Relaxed structures: P63/mmc Cr2AlC(0001) on Fm-3m Rh(111)

12 cells of Cr2AlC(0001) on 13 of Rh(111), with [1-100] along [3-41]; the film is strained by −1.1% and −1.1% in the plane and +0.5% along its normal. The learned potential PET-MAD placed the film on the substrate, for up to three pairs of terminations. DFT then relaxed up to 6 Å on each side of the interface, with the rest of the substrate held and the rest of the film rigid, and the same atoms of each slab alone.

The interface (24 Al, 24 C, 48 Cr and 78 Rh atoms), relaxed in r2SCAN+rVV10:
174
Lattice="-2.6831 9.2946 0 -6.7078 -6.971 0 0 0 38.4" pbc="T T F"
Rh -6.706 -3.873 7.325
Rh -4.022 -3.873 7.325
Rh -8.047 -1.55 7.325
Rh -5.364 -1.55 7.325
Rh -2.681 -1.55 7.325
Rh -6.706 0.774 7.325
Rh -4.022 0.774 7.325
Rh -1.339 0.774 7.325
Rh -8.047 3.098 7.325
Rh -5.364 3.098 7.325
Rh -2.681 3.098 7.325
Rh -4.022 5.421 7.325
Rh -2.681 7.745 7.325
Rh -6.707 -5.424 9.463
Rh -5.365 -3.1 9.463
Rh -6.707 -0.777 9.463
Rh -4.024 -0.777 9.463
Rh -1.341 -0.777 9.463
Rh -8.049 1.547 9.463
Rh -5.365 1.547 9.463
Rh -2.682 1.547 9.463
Rh -6.707 3.871 9.463
Rh -4.024 3.871 9.463
Rh -1.341 3.87 9.463
Rh -5.365 6.194 9.463
Rh -2.682 6.194 9.463
Rh -5.36 -4.643 11.626
Rh -6.702 -2.319 11.626
Rh -4.019 -2.319 11.626
Rh -8.043 0.005 11.626
Rh -5.36 0.005 11.626
Rh -2.677 0.005 11.626
Rh -9.385 2.328 11.626
Rh -6.702 2.328 11.626
Rh -4.019 2.328 11.626
Rh -1.336 2.328 11.626
Rh -5.36 4.652 11.626
Rh -2.677 4.652 11.626
Rh -4.019 6.976 11.626
Rh -6.695 -3.866 13.821
Rh -4.013 -3.872 13.807
Rh -8.037 -1.529 13.825
Rh -5.36 -1.544 13.827
Rh -2.688 -1.541 13.806
Rh -6.701 0.785 13.842
Rh -4.025 0.786 13.829
Rh -1.342 0.784 13.821
Rh -8.041 3.1 13.828
Rh -5.353 3.109 13.822
Rh -2.67 3.117 13.819
Rh -4.014 5.442 13.805
Rh -2.68 7.759 13.824
Rh -6.709 -5.439 15.998
Rh -5.338 -3.128 15.997
Rh -6.692 -0.78 16.018
Rh -4.026 -0.791 16.006
Rh -1.376 -0.782 15.993
Rh -8.063 1.542 16.02
Rh -5.358 1.567 16.016
Rh -2.692 1.572 15.997
Rh -6.679 3.873 16
Rh -4.008 3.91 15.996
Rh -1.32 3.892 15.998
Rh -5.36 6.195 15.995
Rh -2.697 6.214 16.003
Rh -1.331 2.343 18.145
Rh -5.343 -4.729 18.185
Rh -4.04 -2.373 18.248
Rh -6.648 -2.345 18.201
Rh -8.019 0.016 18.246
Rh -2.756 0.042 18.199
Rh -0.064 -0.016 18.195
Rh -6.712 2.294 18.244
Rh -4.003 2.384 18.201
Rh -2.607 4.721 18.209
Rh -5.367 0.03 18.251
Rh -5.311 4.65 18.254
Rh -4.068 7.01 18.26
Cr -5.381 -3.876 20.365
Cr -7.454 -1.98 20.367
Cr -4.717 -1.225 20.377
Cr -1.999 -0.511 20.358
Cr -6.742 0.716 20.353
Cr -4.074 1.437 20.37
Cr -1.385 2.249 20.393
Cr -8.709 2.648 20.372
Cr -6.08 3.44 20.378
Cr -3.464 4.173 20.357
Cr -5.393 6.141 20.353
Cr -2.724 6.865 20.372
C -6.974 -3.544 21.41
C -6.302 -0.848 21.425
C -3.592 -0.095 21.442
C -0.914 0.697 21.413
C -8.312 1.093 21.43
C -5.62 1.873 21.434
C -2.952 2.63 21.419
C -7.622 3.836 21.442
C -4.269 -2.769 21.467
C -4.967 4.589 21.471
C -2.305 5.343 21.452
C -4.276 7.27 21.474
Cr -6.514 -5.09 22.506
Cr -5.862 -2.376 22.518
Cr -3.155 -1.617 22.541
Cr -7.855 -0.452 22.527
Cr -5.183 0.317 22.527
Cr -2.489 1.078 22.511
Cr -7.184 2.252 22.527
Cr -4.514 3.011 22.523
Cr -1.84 3.798 22.512
Cr -6.524 4.98 22.542
Cr -3.841 5.727 22.546
Cr -3.143 8.454 22.517
Al -5.41 -3.94 24.626
Al -7.42 -2.008 24.622
Al -4.735 -1.232 24.627
Al -2.042 -0.454 24.628
Al -6.744 0.705 24.622
Al -4.057 1.476 24.623
Al -1.378 2.253 24.618
Al -8.757 2.645 24.621
Al -6.072 3.414 24.629
Al -3.39 4.183 24.629
Al -5.403 6.127 24.637
Al -2.718 6.905 24.629
Cr -6.519 -5.105 26.709
Cr -5.848 -2.394 26.709
Cr -3.165 -1.62 26.709
Cr -7.861 -0.458 26.709
Cr -5.178 0.316 26.709
Cr -2.495 1.091 26.709
Cr -7.19 2.253 26.709
Cr -4.507 3.027 26.709
Cr -1.824 3.802 26.709
Cr -6.519 4.964 26.709
Cr -3.836 5.738 26.709
Cr -3.165 8.449 26.709
C -6.968 -3.556 27.802
C -4.285 -2.781 27.802
C -6.297 -0.845 27.802
C -3.614 -0.07 27.802
C -0.931 0.704 27.802
C -8.309 1.091 27.802
C -5.626 1.866 27.802
C -2.943 2.641 27.802
C -7.638 3.802 27.802
C -4.955 4.577 27.802
C -2.272 5.351 27.802
C -4.285 7.288 27.802
Cr -5.401 -3.943 28.871
Cr -7.414 -2.007 28.871
Cr -4.731 -1.232 28.871
Cr -2.047 -0.458 28.871
Cr -6.743 0.704 28.871
Cr -4.06 1.479 28.871
Cr -1.377 2.253 28.871
Cr -8.755 2.641 28.871
Cr -6.072 3.415 28.871
Cr -3.389 4.19 28.871
Cr -5.401 6.126 28.871
Cr -2.718 6.901 28.871
Al -6.519 -5.106 31.054
Al -5.848 -2.395 31.054
Al -3.165 -1.62 31.054
Al -7.86 -0.459 31.054
Al -5.177 0.316 31.054
Al -2.494 1.091 31.054
Al -7.189 2.252 31.054
Al -4.506 3.027 31.054
Al -1.823 3.801 31.054
Al -6.519 4.963 31.054
Al -3.836 5.738 31.054
Al -3.165 8.449 31.054

The strained slab of P63/mmc Cr2AlC(0001) alone (24 Al, 24 C and 48 Cr atoms), relaxed in r2SCAN+rVV10:
96
Lattice="-2.6831 9.2946 0 -6.7078 -6.971 0 0 0 24" pbc="T T F"
Cr -5.404 -3.949 6.708
Cr -7.417 -2.013 6.708
Cr -4.733 -1.238 6.708
Cr -2.05 -0.464 6.708
Cr -6.746 0.698 6.708
Cr -4.063 1.473 6.708
Cr -1.38 2.247 6.708
Cr -8.758 2.634 6.708
Cr -6.075 3.409 6.708
Cr -3.392 4.184 6.708
Cr -5.404 6.12 6.708
Cr -2.721 6.894 6.708
C -6.966 -3.563 7.728
C -4.283 -2.788 7.728
C -6.295 -0.852 7.728
C -3.612 -0.077 7.728
C -0.929 0.697 7.728
C -8.307 1.085 7.728
C -5.624 1.859 7.728
C -2.941 2.634 7.728
C -7.637 3.795 7.728
C -4.954 4.57 7.728
C -2.27 5.345 7.728
C -4.283 7.281 7.728
Cr -6.514 -5.113 8.829
Cr -5.844 -2.402 8.829
Cr -3.16 -1.628 8.829
Cr -7.856 -0.466 8.829
Cr -5.173 0.309 8.829
Cr -2.49 1.083 8.829
Cr -7.185 2.245 8.829
Cr -4.502 3.02 8.829
Cr -1.819 3.794 8.829
Cr -6.514 4.956 8.829
Cr -3.831 5.731 8.829
Cr -3.16 8.442 8.829
Al -5.401 -3.95 10.916
Al -7.414 -2.013 10.916
Al -4.731 -1.239 10.916
Al -2.047 -0.464 10.916
Al -6.743 0.698 10.916
Al -4.06 1.472 10.916
Al -1.377 2.247 10.916
Al -8.755 2.634 10.916
Al -6.072 3.408 10.916
Al -3.389 4.183 10.916
Al -5.401 6.119 10.916
Al -2.718 6.894 10.916
Cr -6.518 -5.112 13.001
Cr -5.848 -2.401 13.001
Cr -3.165 -1.626 13.001
Cr -7.86 -0.465 13.001
Cr -5.177 0.31 13.001
Cr -2.494 1.085 13.001
Cr -7.189 2.246 13.001
Cr -4.506 3.021 13.001
Cr -1.823 3.796 13.001
Cr -6.519 4.957 13.001
Cr -3.835 5.732 13.001
Cr -3.165 8.443 13.001
C -6.967 -3.562 14.094
C -4.284 -2.788 14.094
C -6.296 -0.851 14.094
C -3.613 -0.077 14.094
C -0.93 0.698 14.094
C -8.309 1.085 14.094
C -5.625 1.86 14.094
C -2.942 2.634 14.094
C -7.638 3.796 14.094
C -4.955 4.571 14.094
C -2.272 5.345 14.094
C -4.284 7.282 14.094
Cr -5.401 -3.95 15.163
Cr -7.413 -2.013 15.163
Cr -4.73 -1.239 15.163
Cr -2.047 -0.464 15.163
Cr -6.742 0.698 15.163
Cr -4.059 1.472 15.163
Cr -1.376 2.247 15.163
Cr -8.755 2.634 15.163
Cr -6.071 3.409 15.163
Cr -3.388 4.183 15.163
Cr -5.401 6.12 15.163
Cr -2.718 6.894 15.163
Al -6.518 -5.112 17.346
Al -5.847 -2.401 17.346
Al -3.164 -1.627 17.346
Al -7.859 -0.465 17.346
Al -5.176 0.31 17.346
Al -2.493 1.084 17.346
Al -7.189 2.246 17.346
Al -4.505 3.021 17.346
Al -1.822 3.795 17.346
Al -6.518 4.957 17.346
Al -3.835 5.731 17.346
Al -3.164 8.442 17.346

The interface (24 Al, 24 C, 48 Cr and 78 Rh atoms), relaxed in r2SCAN+rVV10:
174
Lattice="-2.6831 9.2946 0 -6.7078 -6.971 0 0 0 38.4" pbc="T T F"
Rh -6.706 -3.873 7.402
Rh -4.022 -3.873 7.402
Rh -8.047 -1.55 7.402
Rh -5.364 -1.55 7.402
Rh -2.681 -1.55 7.402
Rh -6.706 0.774 7.402
Rh -4.022 0.774 7.402
Rh -1.339 0.774 7.402
Rh -8.047 3.098 7.402
Rh -5.364 3.098 7.402
Rh -2.681 3.098 7.402
Rh -4.022 5.421 7.402
Rh -2.681 7.745 7.402
Rh -6.707 -5.424 9.541
Rh -5.365 -3.1 9.541
Rh -6.707 -0.777 9.541
Rh -4.024 -0.777 9.541
Rh -1.341 -0.777 9.541
Rh -8.049 1.547 9.541
Rh -5.365 1.547 9.541
Rh -2.682 1.547 9.541
Rh -6.707 3.871 9.541
Rh -4.024 3.871 9.541
Rh -1.341 3.87 9.541
Rh -5.365 6.194 9.541
Rh -2.682 6.194 9.541
Rh -5.36 -4.643 11.704
Rh -6.702 -2.319 11.704
Rh -4.019 -2.319 11.704
Rh -8.043 0.005 11.704
Rh -5.36 0.005 11.704
Rh -2.677 0.005 11.704
Rh -9.385 2.328 11.704
Rh -6.702 2.328 11.704
Rh -4.019 2.328 11.704
Rh -1.336 2.328 11.704
Rh -5.36 4.652 11.704
Rh -2.677 4.652 11.704
Rh -4.019 6.976 11.704
Rh -6.702 -3.858 13.897
Rh -4.019 -3.871 13.902
Rh -8.042 -1.545 13.892
Rh -5.348 -1.544 13.903
Rh -2.672 -1.545 13.897
Rh -6.69 0.776 13.887
Rh -4.006 0.78 13.895
Rh -1.331 0.79 13.889
Rh -8.041 3.108 13.892
Rh -5.357 3.098 13.893
Rh -2.676 3.105 13.893
Rh -4.024 5.418 13.888
Rh -2.675 7.749 13.884
Rh -1.334 -0.747 16.05
Rh -8.03 1.537 16.04
Rh -6.698 -5.398 16.067
Rh -5.36 -3.102 16.085
Rh -6.702 -0.794 16.065
Rh -4.008 -0.767 16.087
Rh -5.34 1.534 16.074
Rh -2.677 1.567 16.085
Rh -6.69 3.856 16.077
Rh -4.029 3.86 16.087
Rh -1.36 3.876 16.082
Rh -5.374 6.194 16.076
Rh -2.708 6.188 16.051
Rh -8.084 -0.024 18.191
Rh -9.333 2.348 18.194
Rh -4.056 7.045 18.226
Rh -5.317 -4.656 18.323
Rh -6.738 -2.338 18.31
Rh -4.036 -2.291 18.348
Rh -5.385 -0.043 18.299
Rh -2.633 0.052 18.307
Rh -6.688 2.262 18.259
Rh -1.307 2.362 18.325
Rh -5.388 4.669 18.305
Rh -2.757 4.691 18.326
Rh -4.025 2.314 18.373
Al -6.497 -4.391 20.413
Al -3.761 -3.644 20.396
Al -5.691 -1.638 20.394
Al -3.109 -1.029 20.41
Al -5.128 1.143 20.4
Al -2.468 1.729 20.389
Al -7.209 3.09 20.424
Al -4.363 3.77 20.391
Al -1.588 4.511 20.41
Al -3.632 6.353 20.447
Al -0.508 -0.212 20.47
Al -7.702 0.343 20.486
Cr -5.994 -5.943 22.511
Cr -5.313 -3.23 22.501
Cr -2.619 -2.463 22.505
Cr -7.318 -1.286 22.509
Cr -4.64 -0.512 22.5
Cr -1.966 0.249 22.509
Cr -6.651 1.432 22.514
Cr -3.969 2.195 22.502
Cr -1.29 2.962 22.503
Cr -5.979 4.127 22.501
Cr -3.287 4.895 22.51
Cr -2.624 7.61 22.515
C -4.864 -4.779 23.573
C -6.874 -2.843 23.574
C -4.19 -2.069 23.568
C -1.51 -1.299 23.583
C -6.2 -0.125 23.579
C -3.525 0.644 23.58
C -0.845 1.415 23.581
C -8.218 1.807 23.587
C -5.531 2.585 23.584
C -2.848 3.35 23.584
C -4.858 5.285 23.577
C -2.173 6.062 23.586
Cr -6.429 -4.393 24.66
Cr -3.743 -3.618 24.657
Cr -5.754 -1.68 24.658
Cr -3.077 -0.909 24.66
Cr -0.394 -0.134 24.666
Cr -7.765 0.257 24.666
Cr -5.086 1.034 24.665
Cr -2.406 1.802 24.665
Cr -7.098 2.972 24.664
Cr -4.412 3.741 24.665
Cr -1.727 4.511 24.664
Cr -3.741 6.447 24.665
Al -5.979 -5.942 26.747
Al -5.309 -3.231 26.747
Al -2.626 -2.457 26.747
Al -7.321 -1.295 26.747
Al -4.638 -0.52 26.747
Al -1.955 0.254 26.747
Al -6.65 1.416 26.747
Al -3.967 2.191 26.747
Al -1.284 2.965 26.747
Al -5.979 4.127 26.747
Al -3.296 4.902 26.747
Al -2.626 7.613 26.747
Cr -6.424 -4.391 28.851
Cr -3.741 -3.616 28.851
Cr -5.754 -1.68 28.851
Cr -3.071 -0.905 28.851
Cr -0.387 -0.13 28.851
Cr -7.766 0.257 28.851
Cr -5.083 1.031 28.851
Cr -2.4 1.806 28.851
Cr -7.095 2.968 28.851
Cr -4.412 3.742 28.851
Cr -1.729 4.517 28.851
Cr -3.741 6.453 28.851
C -4.862 -4.778 29.959
C -6.874 -2.842 29.959
C -4.191 -2.067 29.959
C -1.508 -1.293 29.959
C -6.203 -0.131 29.959
C -3.52 0.644 29.959
C -0.837 1.418 29.959
C -8.216 1.806 29.959
C -5.533 2.58 29.959
C -2.849 3.355 29.959
C -4.862 5.291 29.959
C -2.179 6.066 29.959
Cr -5.98 -5.941 30.993
Cr -5.309 -3.23 30.993
Cr -2.626 -2.456 30.993
Cr -7.322 -1.294 30.993
Cr -4.638 -0.519 30.993
Cr -1.955 0.255 30.993
Cr -6.651 1.417 30.993
Cr -3.968 2.191 30.993
Cr -1.284 2.966 30.993
Cr -5.98 4.128 30.993
Cr -3.297 4.902 30.993
Cr -2.626 7.613 30.993

The strained slab of P63/mmc Cr2AlC(0001) alone (24 Al, 24 C and 48 Cr atoms), relaxed in r2SCAN+rVV10:
96
Lattice="-2.6831 9.2946 0 -6.7078 -6.971 0 0 0 24" pbc="T T F"
Al -6.426 -4.391 6.762
Al -3.743 -3.617 6.762
Al -5.756 -1.68 6.762
Al -3.072 -0.906 6.762
Al -0.389 -0.131 6.762
Al -7.768 0.256 6.762
Al -5.085 1.031 6.762
Al -2.402 1.805 6.762
Al -7.097 2.967 6.762
Al -4.414 3.741 6.762
Al -1.731 4.516 6.762
Al -3.743 6.452 6.762
Cr -5.981 -5.94 8.852
Cr -5.31 -3.229 8.852
Cr -2.627 -2.455 8.852
Cr -7.322 -1.293 8.852
Cr -4.639 -0.518 8.852
Cr -1.956 0.256 8.852
Cr -6.652 1.418 8.852
Cr -3.969 2.192 8.852
Cr -1.285 2.967 8.852
Cr -5.981 4.129 8.852
Cr -3.298 4.903 8.852
Cr -2.627 7.614 8.852
C -4.862 -4.779 9.936
C -6.875 -2.842 9.936
C -4.192 -2.068 9.936
C -1.508 -1.293 9.936
C -6.204 -0.131 9.936
C -3.521 0.643 9.936
C -0.838 1.418 9.936
C -8.216 1.805 9.936
C -5.533 2.58 9.936
C -2.85 3.354 9.936
C -4.862 5.29 9.936
C -2.179 6.065 9.936
Cr -6.427 -4.392 11.016
Cr -3.744 -3.617 11.016
Cr -5.756 -1.681 11.016
Cr -3.073 -0.906 11.016
Cr -0.39 -0.132 11.016
Cr -7.769 0.256 11.016
Cr -5.085 1.03 11.016
Cr -2.402 1.805 11.016
Cr -7.098 2.967 11.016
Cr -4.415 3.741 11.016
Cr -1.732 4.516 11.016
Cr -3.744 6.452 11.016
Al -5.98 -5.941 13.104
Al -5.309 -3.231 13.104
Al -2.626 -2.456 13.104
Al -7.322 -1.294 13.104
Al -4.639 -0.52 13.104
Al -1.956 0.255 13.104
Al -6.651 1.417 13.104
Al -3.968 2.191 13.104
Al -1.285 2.966 13.104
Al -5.98 4.128 13.104
Al -3.297 4.902 13.104
Al -2.626 7.613 13.104
Cr -6.425 -4.39 15.208
Cr -3.742 -3.615 15.208
Cr -5.754 -1.679 15.208
Cr -3.071 -0.904 15.208
Cr -0.388 -0.13 15.208
Cr -7.767 0.257 15.208
Cr -5.083 1.032 15.208
Cr -2.4 1.806 15.208
Cr -7.096 2.968 15.208
Cr -4.413 3.743 15.208
Cr -1.73 4.518 15.208
Cr -3.742 6.454 15.208
C -4.862 -4.777 16.316
C -6.875 -2.841 16.316
C -4.192 -2.066 16.316
C -1.509 -1.292 16.316
C -6.204 -0.13 16.316
C -3.521 0.644 16.316
C -0.838 1.419 16.316
C -8.216 1.806 16.316
C -5.533 2.581 16.316
C -2.85 3.355 16.316
C -4.862 5.292 16.316
C -2.179 6.066 16.316
Cr -5.981 -5.941 17.35
Cr -5.31 -3.23 17.35
Cr -2.627 -2.455 17.35
Cr -7.322 -1.294 17.35
Cr -4.639 -0.519 17.35
Cr -1.956 0.256 17.35
Cr -6.651 1.417 17.35
Cr -3.968 2.192 17.35
Cr -1.285 2.966 17.35
Cr -5.981 4.128 17.35
Cr -3.297 4.903 17.35
Cr -2.627 7.614 17.35
